Relaxed structures from a DFT study of Ru substituting for Al at the coincidence interface of RuAl(110) with N-terminated TiN(111)

They can include metastable forms and reference structures, such as a clean host or a free molecule. Learned potentials proposed many of the starting structures, and made any amorphous part.

A periodic cell (Al77N84Ru79Ti63), relaxed in r2SCAN with the first 68 atoms held:
303
Lattice="-2.9827 8.4365 0 -17.8964 -4.2182 0 0.0428 -0.6317 20.9972" pbc="T T T"
Ti -6.276 -0.769 17.341
Ti -1.321 0.802 17.264
Ti -15.205 1.019 17.34
Ti -4.257 1.421 17.283
Ti -18.213 1.636 17.342
Ti -11.225 5.445 17.327
Ti -3.301 6.458 17.33
Ti -16.229 -4.036 17.393
Ti -11.24 -2.417 17.398
Ti -17.233 -1.185 17.447
Ti -9.238 -0.168 17.371
Ti -12.188 0.432 17.402
Ti -7.21 2.055 17.411
Ti -16.2 3.789 17.416
Ti -5.223 4.242 17.444
Ti -8.235 4.855 17.353
Ti -6.272 7.06 17.384
Ti -14.247 -1.791 17.511
Ti -10.185 2.658 17.452
Ti -13.209 3.204 17.458
Ti -2.273 3.633 17.485
N -17.883 -4.485 18.329
N -19.894 1.172 18.316
N -3.921 3.05 18.325
N -17.866 3.3 18.32
N -6.909 3.782 18.322
N -18.877 -1.853 18.401
N -2.942 0.342 18.428
N -14.887 2.618 18.404
N -9.933 4.431 18.433
N -4.916 5.973 18.383
N -15.898 -2.361 18.492
N -10.828 -0.698 18.526
N -16.986 0.495 18.493
N -5.899 0.877 18.505
N -8.864 1.602 18.53
N -11.845 2.06 18.506
N -12.892 4.904 18.521
N -12.853 -2.908 18.565
N -7.933 -1.406 18.616
N -13.88 -0.031 18.613
N -7.905 6.545 18.618
Ru -12.301 -0.96 19.931
Ru -15.267 -0.964 19.99
Ru -9.402 -0.799 20.03
Ru -6.415 -0.804 19.986
Al -1.974 1.276 20.005
Ru -18.279 -0.886 20.083
Ru -3.489 -0.833 20.1
Al -13.861 1.266 20.127
Ru -9.4 3.31 20.069
Ru -12.399 3.364 20.076
Al -10.833 5.459 20.068
Al -16.813 -3.007 20.161
Al -10.811 -3.02 20.215
Al -19.839 1.221 20.199
Al -16.813 1.253 20.227
Al -10.934 1.277 20.153
Al -7.927 1.266 20.227
Al -4.974 1.277 20.187
Ru -18.278 3.332 20.22
Ru -3.528 3.348 20.229
Ru -15.349 3.351 20.187
Ru -6.46 3.392 20.171
Al -7.901 5.463 20.235
Al -4.966 5.511 20.235
Ru -3.383 7.598 20.181
Al -13.825 -3.034 20.267
Ru -18.411 -2.341 1.162
Ru -15.41 -2.342 1.216
Ru -12.381 -2.319 1.224
Al -16.872 -0.238 1.25
Ru -15.363 1.849 1.184
Ru -12.412 1.847 1.158
Ru -9.446 1.849 1.207
Ru -18.37 1.881 1.208
Ru -6.456 1.88 1.218
Ru -3.454 1.909 1.179
Al -13.865 3.986 1.247
Al -10.917 3.979 1.204
Ru -12.381 6.127 1.178
Ru -9.459 6.111 1.152
Ru -6.476 6.108 1.246
Ru -3.476 6.097 1.211
Al -13.908 -0.244 1.25
Al -10.929 -0.23 1.262
Al -7.908 -0.224 1.272
Al -4.961 -0.215 1.269
Al -2.025 -0.225 1.258
Al -19.899 3.987 1.308
Al -16.862 3.988 1.322
Al -7.975 3.987 1.272
Al -4.985 4.002 1.345
Al -1.933 4.001 1.267
Al -16.919 -2.322 3.315
Al -13.896 -2.323 3.334
Al -10.883 -2.324 3.32
Ru -15.402 -0.221 3.348
Ru -12.408 -0.224 3.348
Ru -9.414 -0.215 3.349
Ru -6.44 -0.212 3.348
Al -19.868 1.906 3.341
Al -16.878 1.901 3.332
Al -13.904 1.893 3.325
Al -10.927 1.886 3.322
Al -7.927 1.894 3.339
Al -4.942 1.902 3.336
Al -1.987 1.9 3.323
Ru -12.397 3.995 3.316
Ru -9.442 3.999 3.326
Al -10.911 6.11 3.321
Al -7.963 6.11 3.328
Al -4.957 6.112 3.343
Ru -18.38 -0.207 3.354
Ru -3.473 -0.208 3.355
Ru -0.503 -0.207 3.357
Ru -18.38 4.022 3.376
Ru -15.373 4.016 3.36
Ru -6.461 4.001 3.373
Ru -3.453 4.006 3.369
Ru -18.398 -2.3 5.434
Ru -15.374 -2.301 5.445
Ru -9.421 -2.317 5.433
Al -10.899 -0.2 5.439
Ru -12.405 1.902 5.426
Ru -9.406 1.912 5.419
Ru -9.428 6.124 5.441
Ru -6.452 6.129 5.439
Ru -12.406 -2.309 5.453
Al -16.898 -0.185 5.463
Al -13.909 -0.2 5.458
Al -7.906 -0.199 5.461
Al -4.961 -0.2 5.47
Al -1.996 -0.193 5.465
Ru -18.385 1.929 5.466
Ru -15.402 1.927 5.463
Ru -6.427 1.911 5.467
Ru -3.477 1.918 5.473
Al -19.875 4.034 5.464
Al -16.872 4.036 5.48
Al -13.886 4.016 5.46
Al -10.925 4.013 5.453
Al -7.938 4.017 5.455
Al -4.946 4.027 5.47
Al -1.98 4.031 5.483
Ru -3.467 6.137 5.458
Al -16.902 -2.279 7.436
Al -10.856 -2.297 7.529
Ru -9.39 -0.198 7.544
Al -13.893 1.906 7.501
Al -10.865 1.932 7.46
Al -7.894 1.922 7.524
Al -2.022 1.924 7.537
Al -10.909 6.124 7.521
Al -7.959 6.129 7.521
Al -4.945 6.14 7.535
Ru -15.403 -0.158 7.579
Ru -12.384 -0.182 7.56
Ru -6.416 -0.208 7.643
Ru -3.49 -0.226 7.609
Ru -0.503 -0.198 7.575
Ru -18.4 -0.149 7.615
Al -19.887 1.929 7.559
Al -16.93 1.949 7.551
Al -4.958 1.921 7.593
Ru -18.366 4.047 7.601
Ru -15.376 4.045 7.637
Ru -12.423 4.012 7.597
Ru -9.409 4.034 7.576
Ru -6.427 4.054 7.591
Ru -3.474 4.058 7.643
Ru -13.825 -2.3 7.689
Al -10.835 -0.183 9.538
Ru -18.385 -2.255 9.576
Ru -15.547 -2.244 9.563
Al -13.894 -0.158 9.589
Al -7.924 -0.196 9.569
Al -16.907 -0.099 9.586
Al -2.029 -0.131 9.571
Ru -12.303 1.907 9.563
Ru -9.355 1.879 9.63
Ru -15.373 2.017 9.619
Al -10.866 3.98 9.588
Al -7.891 4 9.575
Al -1.984 4.022 9.646
Al -19.928 4.093 9.553
Ru -12.318 -2.26 9.703
Ru -9.347 -2.326 9.709
Al -5.002 -0.198 9.723
Ru -6.428 1.95 9.728
Ru -3.434 1.896 9.713
Al -4.906 3.989 9.659
Al -16.902 4.131 9.738
Ru -18.461 2.045 9.78
Al -13.804 4.007 9.76
Ru -9.421 6.053 9.808
Ru -6.434 6.078 9.764
Ru -3.54 6.24 9.883
N -7.934 -1.328 11.167
N -19.836 1.016 11.186
N -7.917 6.599 11.198
N -2.956 0.306 11.265
N -3.993 3.15 11.294
N -17.838 3.347 11.332
N -6.984 3.595 11.277
N -9.943 4.321 11.281
N -5.02 5.871 11.268
N -2.984 8.073 11.259
N -12.903 -3.029 11.446
N -18.854 -1.672 11.402
N -10.957 -0.806 11.352
N -16.807 0.418 11.404
N -5.911 0.774 11.35
N -14.876 2.794 11.409
N -12.901 4.851 11.354
N -15.846 -2.372 11.492
N -13.866 -0.197 11.473
N -8.934 1.404 11.473
N -11.93 2.125 11.482
Ti -10.626 0.937 12.341
Ti -13.574 1.555 12.328
Ti -2.631 1.994 12.345
Ti -16.517 2.141 12.339
Ti -5.656 2.539 12.344
Ti -19.488 2.744 12.284
Ti -17.524 -2.825 12.35
Ti -9.567 -1.875 12.416
Ti -15.523 -0.676 12.439
Ti -8.637 3.138 12.38
Ti -3.657 4.759 12.401
Ti -6.609 5.362 12.418
Ti -4.604 7.608 12.384
Ti -14.515 -3.459 12.492
Ti -12.549 -1.283 12.45
Ti -4.619 -0.246 12.468
Ti -18.516 -0.067 12.478
Ti -7.609 0.34 12.451
Ti -11.587 3.767 12.496
Ti -14.533 4.37 12.542
Ti -9.561 5.966 12.455
N -1.317 0.823 13.642
N -18.199 1.641 13.644
N -5.283 4.222 13.64
N -3.291 6.442 13.61
N -6.278 7.028 13.638
N -16.222 -4.033 13.688
N -11.226 -2.389 13.735
N -17.202 -1.209 13.703
N -6.28 -0.802 13.683
N -9.259 -0.202 13.705
N -12.225 0.404 13.732
N -15.204 1.019 13.709
N -4.291 1.435 13.657
N -7.264 2.014 13.68
N -10.242 2.612 13.709
N -13.211 3.212 13.74
N -2.303 3.645 13.656
N -16.197 3.812 13.743
N -8.255 4.825 13.65
N -11.233 5.452 13.684
N -14.21 -1.818 13.756
Ti -17.863 -4.554 14.813
Ti -2.98 0.252 14.845
Ti -15.891 -2.314 14.943
Ti -18.889 -1.728 14.876
Ti -7.911 -1.332 14.903
Ti -10.868 -0.734 14.919
Ti -13.87 -0.15 14.939
Ti -16.865 0.478 14.902
Ti -5.953 0.871 14.889
Ti -19.87 1.1 14.867
Ti -8.92 1.486 14.924
Ti -11.901 2.087 14.935
Ti -14.871 2.693 14.928
Ti -3.944 3.099 14.861
Ti -17.855 3.269 14.882
Ti -6.933 3.7 14.868
Ti -9.905 4.322 14.901
Ti -12.877 4.93 14.946
Ti -4.988 5.923 14.868
Ti -7.944 6.525 14.888
Ti -12.889 -2.915 14.989
N -1.645 -0.857 16.047
N -14.532 -3.444 16.132
N -17.537 -2.859 16.065
N -4.619 -0.263 16.105
N -18.539 -0.069 16.101
N -7.594 0.366 16.145
N -13.547 1.539 16.148
N -2.633 1.97 16.055
N -16.539 2.151 16.111
N -5.612 2.574 16.082
N -19.533 2.784 16.055
N -8.586 3.18 16.113
N -11.559 3.758 16.137
N -3.624 4.773 16.058
N -6.598 5.391 16.08
N -9.57 5.995 16.109
N -9.568 -1.835 16.151
N -12.553 -1.254 16.192
N -15.545 -0.682 16.171
N -10.567 0.97 16.157
N -14.526 4.354 16.159

A periodic cell (Al77N84Ru79Ti63, net moment 2.3 μB), relaxed in r2SCAN with the first 68 atoms held:
303
Lattice="-2.9827 8.4365 0 -17.8964 -4.2182 0 0.0428 -0.6317 20.9972" pbc="T T T"
Ti -6.276 -0.769 17.341
Ti -1.321 0.802 17.264
Ti -15.205 1.019 17.34
Ti -4.257 1.421 17.283
Ti -18.213 1.636 17.342
Ti -11.225 5.445 17.327
Ti -3.301 6.458 17.33
Ti -16.229 -4.036 17.393
Ti -11.24 -2.417 17.398
Ti -17.233 -1.185 17.447
Ti -9.238 -0.168 17.371
Ti -12.188 0.432 17.402
Ti -7.21 2.055 17.411
Ti -16.2 3.789 17.416
Ti -5.223 4.242 17.444
Ti -8.235 4.855 17.353
Ti -6.272 7.06 17.384
Ti -14.247 -1.791 17.511
Ti -10.185 2.658 17.452
Ti -13.209 3.204 17.458
Ti -2.273 3.633 17.485
N -17.883 -4.485 18.329
N -19.894 1.172 18.316
N -3.921 3.05 18.325
N -17.866 3.3 18.32
N -6.909 3.782 18.322
N -18.877 -1.853 18.401
N -2.942 0.342 18.428
N -14.887 2.618 18.404
N -9.933 4.431 18.433
N -4.916 5.973 18.383
N -15.898 -2.361 18.492
N -10.828 -0.698 18.526
N -16.986 0.495 18.493
N -5.899 0.877 18.505
N -8.864 1.602 18.53
N -11.845 2.06 18.506
N -12.892 4.904 18.521
N -12.853 -2.908 18.565
N -7.933 -1.406 18.616
N -13.88 -0.031 18.613
N -7.905 6.545 18.618
Ru -12.301 -0.96 19.931
Ru -15.267 -0.964 19.99
Ru -9.402 -0.799 20.03
Ru -6.415 -0.804 19.986
Al -1.974 1.276 20.005
Ru -18.279 -0.886 20.083
Ru -3.489 -0.833 20.1
Al -13.861 1.266 20.127
Ru -9.4 3.31 20.069
Ru -12.399 3.364 20.076
Al -10.833 5.459 20.068
Al -16.813 -3.007 20.161
Al -10.811 -3.02 20.215
Al -19.839 1.221 20.199
Al -16.813 1.253 20.227
Al -10.934 1.277 20.153
Al -7.927 1.266 20.227
Al -4.974 1.277 20.187
Ru -18.278 3.332 20.22
Ru -3.528 3.348 20.229
Ru -15.349 3.351 20.187
Ru -6.46 3.392 20.171
Al -7.901 5.463 20.235
Al -4.966 5.511 20.235
Ru -3.383 7.598 20.181
Al -13.825 -3.034 20.267
Ru -9.459 6.097 1.149
Ru -18.413 -2.356 1.166
Ru -15.416 -2.358 1.212
Ru -12.383 -2.333 1.225
Al -16.876 -0.252 1.244
Al -13.911 -0.256 1.248
Ru -15.366 1.837 1.181
Ru -12.413 1.835 1.159
Ru -9.448 1.833 1.208
Ru -18.373 1.865 1.205
Ru -6.46 1.865 1.219
Ru -3.457 1.895 1.18
Al -13.865 3.972 1.25
Al -10.92 3.965 1.208
Ru -12.385 6.114 1.181
Ru -6.479 6.095 1.246
Ru -3.48 6.082 1.21
Al -10.931 -0.243 1.269
Al -7.914 -0.239 1.277
Al -4.966 -0.229 1.27
Al -2.028 -0.239 1.258
Al -19.904 3.97 1.305
Al -16.864 3.973 1.317
Al -7.977 3.972 1.276
Al -4.991 3.987 1.346
Al -1.935 3.985 1.265
Al -16.917 -2.354 3.325
Al -13.919 -2.354 3.317
Al -10.898 -2.354 3.329
Ru -15.41 -0.242 3.339
Al -19.876 1.872 3.338
Al -16.883 1.872 3.326
Al -13.9 1.862 3.322
Al -10.938 1.861 3.33
Al -7.939 1.864 3.341
Al -4.946 1.875 3.338
Al -1.991 1.871 3.327
Ru -12.403 3.977 3.326
Ru -9.447 3.969 3.331
Al -10.903 6.084 3.307
Al -7.971 6.082 3.33
Al -4.964 6.083 3.343
Ru -12.419 -0.252 3.351
Ru -9.423 -0.253 3.363
Ru -18.382 -0.242 3.35
Ru -6.444 -0.238 3.35
Ru -3.479 -0.236 3.356
Ru -18.388 3.978 3.364
Ru -15.382 3.981 3.354
Ru -6.468 3.972 3.377
Ru -3.458 3.975 3.369
Ru -3.492 8.2 3.356
Ru -15.396 -2.353 5.426
Ru -12.399 -2.353 5.438
Ru -9.424 -2.36 5.442
Ru -18.408 -2.349 5.445
Ru -12.43 1.869 5.445
Ru -9.413 1.864 5.432
Ru -9.446 6.083 5.446
Ru -6.461 6.088 5.438
Al -16.902 -0.245 5.473
Al -13.922 -0.238 5.45
Al -10.922 -0.237 5.451
Al -7.912 -0.238 5.467
Al -4.971 -0.243 5.475
Al -2.006 -0.239 5.463
Ru -18.387 1.868 5.454
Ru -15.413 1.874 5.452
Ru -6.434 1.872 5.466
Ru -3.482 1.874 5.479
Al -19.882 3.983 5.458
Al -16.879 3.978 5.463
Al -13.9 3.968 5.462
Al -10.93 3.962 5.455
Al -7.952 3.979 5.462
Al -4.951 3.983 5.473
Al -1.987 3.981 5.479
Ru -3.473 6.089 5.455
Al -16.92 -2.352 7.477
Al -13.886 -2.347 7.486
Al -10.883 1.846 7.457
Al -16.933 1.851 7.549
Al -13.965 1.868 7.536
Al -7.893 1.886 7.525
Al -10.912 6.072 7.533
Al -7.974 6.081 7.519
Al -4.956 6.088 7.535
Ru -10.901 -2.378 7.573
Ru -9.408 -0.256 7.561
Ru -6.431 -0.251 7.649
Ru -3.505 -0.272 7.614
Ru -0.52 -0.262 7.569
Ru -18.422 -0.22 7.619
Ru -15.408 -0.24 7.595
Ru -12.419 -0.231 7.57
Al -19.875 1.88 7.552
Al -4.965 1.877 7.591
Al -2.023 1.865 7.554
Ru -18.368 3.977 7.579
Ru -15.387 3.965 7.627
Ru -12.431 3.952 7.617
Ru -9.433 3.976 7.585
Ru -6.437 4.012 7.591
Ru -3.474 4.007 7.642
Al -19.914 4.026 9.528
Ru -18.389 -2.362 9.609
Ru -12.502 -2.366 9.63
Ru -15.463 -2.339 9.574
Al -16.926 -0.261 9.571
Al -10.897 -0.293 9.569
Al -13.908 -0.205 9.601
Al -7.931 -0.243 9.576
Al -2.05 -0.206 9.579
Ru -9.372 1.814 9.619
Ru -12.316 1.87 9.552
Al -10.865 3.925 9.619
Al -7.915 3.944 9.57
Al -4.907 3.935 9.645
Al -16.94 4.002 9.639
Ru -9.361 -2.39 9.712
Al -5.009 -0.249 9.728
Ru -3.445 1.844 9.721
Ru -15.472 1.892 9.709
Ru -6.434 1.905 9.726
Al -1.983 3.941 9.673
Ru -18.477 1.954 9.802
Al -13.882 3.948 9.807
Ru -9.43 6.015 9.814
Ru -6.441 6.01 9.766
Ru -3.543 6.169 9.865
N -7.932 -1.34 11.184
N -0.007 -0.32 11.231
N -1.962 5.24 11.182
N -7.911 6.611 11.182
N -2.951 0.302 11.274
N -16.75 0.493 11.305
N -3.996 3.148 11.292
N -17.843 3.348 11.307
N -6.978 3.601 11.268
N -9.942 4.329 11.295
N -5.016 5.903 11.268
N -18.852 -1.627 11.39
N -10.919 -0.765 11.417
N -5.914 0.773 11.363
N -14.861 2.843 11.396
N -12.894 4.862 11.375
N -12.857 -2.978 11.477
N -15.874 -2.31 11.477
N -13.85 -0.183 11.485
N -8.933 1.417 11.474
N -11.921 2.153 11.469
Ti -13.568 1.576 12.308
Ti -2.632 2.002 12.339
Ti -5.655 2.546 12.344
Ti -19.491 2.781 12.291
Ti -14.53 -3.408 12.398
Ti -17.539 -2.801 12.382
Ti -9.569 -1.856 12.416
Ti -10.618 0.965 12.356
Ti -16.507 2.173 12.352
Ti -8.63 3.146 12.382
Ti -3.651 4.774 12.395
Ti -6.602 5.371 12.426
Ti -4.602 7.624 12.396
Ti -12.541 -1.254 12.459
Ti -15.527 -0.646 12.461
Ti -4.617 -0.239 12.468
Ti -18.533 -0.03 12.456
Ti -7.608 0.348 12.45
Ti -11.584 3.782 12.516
Ti -9.562 5.972 12.462
Ti -14.521 4.4 12.553
N -1.314 0.845 13.639
N -18.192 1.664 13.63
N -2.296 3.66 13.647
N -5.278 4.229 13.637
N -3.288 6.456 13.607
N -6.276 7.035 13.641
N -16.221 -4.013 13.668
N -14.209 -1.806 13.746
N -17.199 -1.176 13.692
N -6.276 -0.796 13.687
N -9.248 -0.19 13.72
N -12.221 0.426 13.742
N -15.201 1.047 13.699
N -4.285 1.442 13.655
N -7.26 2.021 13.681
N -10.235 2.624 13.716
N -13.208 3.222 13.747
N -16.202 3.837 13.739
N -8.25 4.833 13.652
N -11.226 5.462 13.696
N -11.217 -2.377 13.753
Ti -17.866 -4.544 14.818
Ti -2.968 0.264 14.841
Ti -15.882 -2.306 14.933
Ti -18.878 -1.71 14.867
Ti -7.904 -1.326 14.91
Ti -10.861 -0.724 14.931
Ti -13.871 -0.133 14.936
Ti -16.871 0.494 14.899
Ti -5.946 0.878 14.888
Ti -19.864 1.12 14.858
Ti -8.913 1.497 14.93
Ti -11.901 2.096 14.939
Ti -14.859 2.695 14.932
Ti -3.942 3.111 14.858
Ti -17.856 3.293 14.865
Ti -6.929 3.709 14.869
Ti -9.894 4.326 14.909
Ti -4.981 5.93 14.866
Ti -7.938 6.531 14.889
Ti -12.892 -2.905 14.982
Ti -12.873 4.942 14.959
N -1.642 -0.852 16.047
N -14.534 -3.434 16.128
N -17.536 -2.85 16.061
N -4.615 -0.258 16.104
N -18.538 -0.059 16.1
N -7.59 0.371 16.146
N -2.631 1.979 16.053
N -16.542 2.164 16.106
N -5.605 2.58 16.081
N -19.53 2.794 16.052
N -8.58 3.184 16.117
N -11.556 3.763 16.141
N -3.62 4.778 16.056
N -6.593 5.395 16.08
N -9.564 6 16.112
N -9.566 -1.83 16.157
N -12.555 -1.249 16.19
N -15.546 -0.675 16.166
N -10.563 0.976 16.161
N -13.546 1.544 16.15
N -14.528 4.361 16.158

A periodic cell (Al77N84Ru79Ti63, net moment 1.5 μB), relaxed in r2SCAN with the first 68 atoms held:
303
Lattice="-2.9827 8.4365 0 -17.8964 -4.2182 0 0.0428 -0.6317 20.9972" pbc="T T T"
Ti -6.276 -0.769 17.341
Ti -1.321 0.802 17.264
Ti -15.205 1.019 17.34
Ti -4.257 1.421 17.283
Ti -18.213 1.636 17.342
Ti -11.225 5.445 17.327
Ti -3.301 6.458 17.33
Ti -16.229 -4.036 17.393
Ti -11.24 -2.417 17.398
Ti -17.233 -1.185 17.447
Ti -9.238 -0.168 17.371
Ti -12.188 0.432 17.402
Ti -7.21 2.055 17.411
Ti -16.2 3.789 17.416
Ti -5.223 4.242 17.444
Ti -8.235 4.855 17.353
Ti -6.272 7.06 17.384
Ti -14.247 -1.791 17.511
Ti -10.185 2.658 17.452
Ti -13.209 3.204 17.458
Ti -2.273 3.633 17.485
N -17.883 -4.485 18.329
N -19.894 1.172 18.316
N -3.921 3.05 18.325
N -17.866 3.3 18.32
N -6.909 3.782 18.322
N -18.877 -1.853 18.401
N -2.942 0.342 18.428
N -14.887 2.618 18.404
N -9.933 4.431 18.433
N -4.916 5.973 18.383
N -15.898 -2.361 18.492
N -10.828 -0.698 18.526
N -16.986 0.495 18.493
N -5.899 0.877 18.505
N -8.864 1.602 18.53
N -11.845 2.06 18.506
N -12.892 4.904 18.521
N -12.853 -2.908 18.565
N -7.933 -1.406 18.616
N -13.88 -0.031 18.613
N -7.905 6.545 18.618
Ru -12.301 -0.96 19.931
Ru -15.267 -0.964 19.99
Ru -9.402 -0.799 20.03
Ru -6.415 -0.804 19.986
Al -1.974 1.276 20.005
Ru -18.279 -0.886 20.083
Ru -3.489 -0.833 20.1
Al -13.861 1.266 20.127
Ru -9.4 3.31 20.069
Ru -12.399 3.364 20.076
Al -10.833 5.459 20.068
Al -16.813 -3.007 20.161
Al -10.811 -3.02 20.215
Al -19.839 1.221 20.199
Al -16.813 1.253 20.227
Al -10.934 1.277 20.153
Al -7.927 1.266 20.227
Al -4.974 1.277 20.187
Ru -18.278 3.332 20.22
Ru -3.528 3.348 20.229
Ru -15.349 3.351 20.187
Ru -6.46 3.392 20.171
Al -7.901 5.463 20.235
Al -4.966 5.511 20.235
Ru -3.383 7.598 20.181
Al -13.825 -3.034 20.267
Ru -18.413 -2.361 1.166
Ru -15.412 -2.364 1.218
Ru -12.384 -2.34 1.228
Al -16.875 -0.258 1.245
Al -13.911 -0.264 1.246
Ru -15.365 1.829 1.18
Ru -12.414 1.829 1.157
Ru -9.45 1.83 1.208
Ru -18.373 1.86 1.205
Ru -6.461 1.86 1.219
Ru -3.458 1.889 1.18
Al -13.866 3.968 1.244
Al -10.922 3.961 1.206
Ru -12.386 6.109 1.185
Ru -9.463 6.092 1.153
Ru -6.48 6.09 1.246
Ru -3.481 6.077 1.21
Al -10.932 -0.249 1.264
Al -7.916 -0.244 1.278
Al -4.969 -0.234 1.271
Al -2.029 -0.243 1.258
Al -19.904 3.965 1.304
Al -16.864 3.968 1.316
Al -7.977 3.968 1.274
Al -4.991 3.981 1.346
Al -1.935 3.979 1.265
Al -16.918 -2.365 3.326
Al -13.902 -2.366 3.344
Al -10.901 -2.366 3.339
Ru -15.406 -0.256 3.34
Ru -12.418 -0.258 3.345
Al -13.904 1.849 3.323
Al -10.939 1.847 3.332
Al -19.877 1.862 3.335
Al -16.884 1.859 3.324
Al -7.941 1.853 3.342
Al -4.948 1.862 3.338
Al -1.992 1.859 3.328
Ru -15.378 3.962 3.346
Ru -12.407 3.954 3.315
Ru -9.45 3.958 3.326
Al -10.92 6.07 3.325
Al -7.972 6.071 3.33
Al -4.966 6.072 3.344
Ru -18.381 -0.254 3.35
Ru -9.429 -0.259 3.361
Ru -6.45 -0.252 3.353
Ru -3.481 -0.247 3.355
Ru -18.388 3.969 3.36
Ru -6.469 3.961 3.376
Ru -3.459 3.963 3.368
Ru -3.494 8.189 3.354
Ru -18.409 -2.366 5.449
Ru -15.409 -2.366 5.432
Ru -9.424 -2.38 5.443
Ru -9.423 1.849 5.428
Ru -15.409 1.855 5.45
Ru -12.435 1.852 5.443
Al -10.933 3.949 5.443
Al -16.882 3.964 5.444
Ru -9.44 6.068 5.445
Ru -6.463 6.071 5.44
Ru -12.4 -2.376 5.451
Al -16.903 -0.26 5.473
Al -13.911 -0.264 5.464
Al -10.93 -0.259 5.463
Al -7.924 -0.257 5.472
Al -4.969 -0.256 5.472
Al -2.007 -0.257 5.462
Ru -18.388 1.85 5.45
Ru -6.438 1.855 5.466
Ru -3.482 1.858 5.48
Al -19.886 3.964 5.451
Al -13.898 3.955 5.46
Al -7.955 3.959 5.457
Al -4.953 3.965 5.473
Al -1.988 3.961 5.478
Ru -3.473 6.07 5.452
Al -16.924 -2.378 7.489
Al -13.895 -2.368 7.481
Al -10.87 -2.375 7.535
Al -16.924 1.85 7.535
Al -13.97 1.833 7.546
Al -10.905 1.834 7.457
Al -19.871 1.856 7.549
Al -7.91 1.851 7.521
Al -10.915 6.051 7.521
Al -7.978 6.058 7.522
Al -4.959 6.061 7.533
Ru -15.424 -0.261 7.6
Ru -12.415 -0.259 7.622
Ru -9.41 -0.274 7.566
Ru -6.426 -0.274 7.641
Ru -3.503 -0.293 7.614
Ru -0.521 -0.29 7.566
Ru -18.425 -0.241 7.619
Al -2.019 1.843 7.558
Al -4.967 1.855 7.59
Ru -12.449 3.922 7.622
Ru -18.366 3.956 7.562
Ru -15.364 3.958 7.632
Ru -9.44 3.954 7.575
Ru -6.442 3.988 7.589
Ru -3.472 3.984 7.641
Al -19.906 3.995 9.518
Ru -18.388 -2.41 9.62
Ru -15.449 -2.368 9.58
Ru -12.482 -2.43 9.593
Al -16.945 -0.33 9.569
Al -13.916 -0.252 9.62
Al -10.877 -0.346 9.594
Al -7.931 -0.257 9.563
Al -2.056 -0.239 9.581
Ru -9.386 1.793 9.619
Ru -12.303 1.854 9.575
Al -10.863 3.908 9.619
Al -7.926 3.919 9.564
Al -4.908 3.911 9.638
Al -16.948 3.973 9.624
Ru -9.363 -2.447 9.676
Al -5.011 -0.271 9.724
Ru -3.446 1.821 9.722
Ru -15.536 1.853 9.726
Ru -6.44 1.883 9.722
Al -1.978 3.907 9.68
Ru -18.479 1.923 9.806
Ru -9.434 5.997 9.81
Ru -6.443 5.98 9.766
Ru -13.906 3.894 9.853
Ru -3.541 6.138 9.857
N -7.947 -1.341 11.166
N -0.008 -0.3 11.22
N -1.969 5.244 11.176
N -7.912 6.615 11.175
N -2.949 0.299 11.276
N -16.721 0.523 11.251
N -3.997 3.145 11.288
N -17.842 3.35 11.302
N -6.974 3.609 11.26
N -9.94 4.331 11.298
N -5.012 5.915 11.267
N -18.854 -1.612 11.382
N -10.916 -0.753 11.449
N -5.912 0.775 11.365
N -14.827 2.796 11.38
N -12.866 4.885 11.368
N -12.881 -2.931 11.48
N -15.881 -2.294 11.473
N -13.847 -0.158 11.496
N -8.926 1.429 11.475
N -11.896 2.141 11.489
Ti -2.636 2.004 12.335
Ti -5.655 2.55 12.344
Ti -19.497 2.793 12.284
Ti -14.545 -3.398 12.397
Ti -17.545 -2.79 12.385
Ti -9.576 -1.846 12.435
Ti -18.55 -0.022 12.45
Ti -7.603 0.356 12.441
Ti -10.599 0.962 12.364
Ti -13.544 1.573 12.36
Ti -16.517 2.188 12.383
Ti -8.623 3.153 12.384
Ti -3.65 4.778 12.394
Ti -6.599 5.377 12.428
Ti -4.604 7.629 12.4
Ti -12.541 -1.239 12.464
Ti -15.528 -0.633 12.454
Ti -4.616 -0.236 12.465
Ti -11.573 3.782 12.526
Ti -14.551 4.43 12.521
Ti -9.564 5.978 12.454
N -1.313 0.853 13.637
N -18.186 1.67 13.623
N -2.295 3.666 13.642
N -5.276 4.234 13.634
N -8.25 4.839 13.649
N -3.286 6.461 13.603
N -6.274 7.039 13.641
N -16.222 -4.005 13.662
N -11.221 -2.377 13.749
N -14.213 -1.798 13.747
N -17.198 -1.162 13.685
N -6.276 -0.794 13.684
N -9.242 -0.189 13.723
N -15.2 1.052 13.704
N -4.284 1.445 13.654
N -7.259 2.026 13.68
N -10.23 2.629 13.724
N -13.212 3.233 13.745
N -16.196 3.846 13.722
N -11.222 5.465 13.698
N -12.218 0.43 13.752
Ti -17.865 -4.539 14.816
Ti -2.966 0.266 14.839
Ti -15.885 -2.302 14.934
Ti -18.878 -1.703 14.864
Ti -7.904 -1.325 14.912
Ti -10.869 -0.724 14.938
Ti -13.88 -0.127 14.943
Ti -16.867 0.501 14.898
Ti -5.946 0.88 14.887
Ti -19.857 1.127 14.853
Ti -8.907 1.501 14.931
Ti -14.854 2.703 14.93
Ti -3.939 3.117 14.855
Ti -17.855 3.3 14.863
Ti -6.926 3.711 14.869
Ti -9.891 4.333 14.91
Ti -4.978 5.932 14.866
Ti -7.934 6.535 14.887
Ti -12.892 -2.908 14.97
Ti -11.894 2.099 14.95
Ti -12.87 4.94 14.956
N -1.641 -0.85 16.046
N -14.536 -3.429 16.127
N -17.538 -2.846 16.06
N -4.614 -0.256 16.104
N -18.537 -0.055 16.098
N -7.588 0.372 16.147
N -2.631 1.982 16.052
N -16.541 2.169 16.105
N -5.601 2.583 16.08
N -19.528 2.798 16.05
N -8.578 3.185 16.118
N -11.555 3.766 16.143
N -3.617 4.782 16.054
N -6.591 5.397 16.079
N -9.562 6.003 16.113
N -9.567 -1.829 16.157
N -12.556 -1.249 16.191
N -15.548 -0.674 16.168
N -10.562 0.976 16.162
N -13.545 1.548 16.151
N -14.529 4.364 16.158
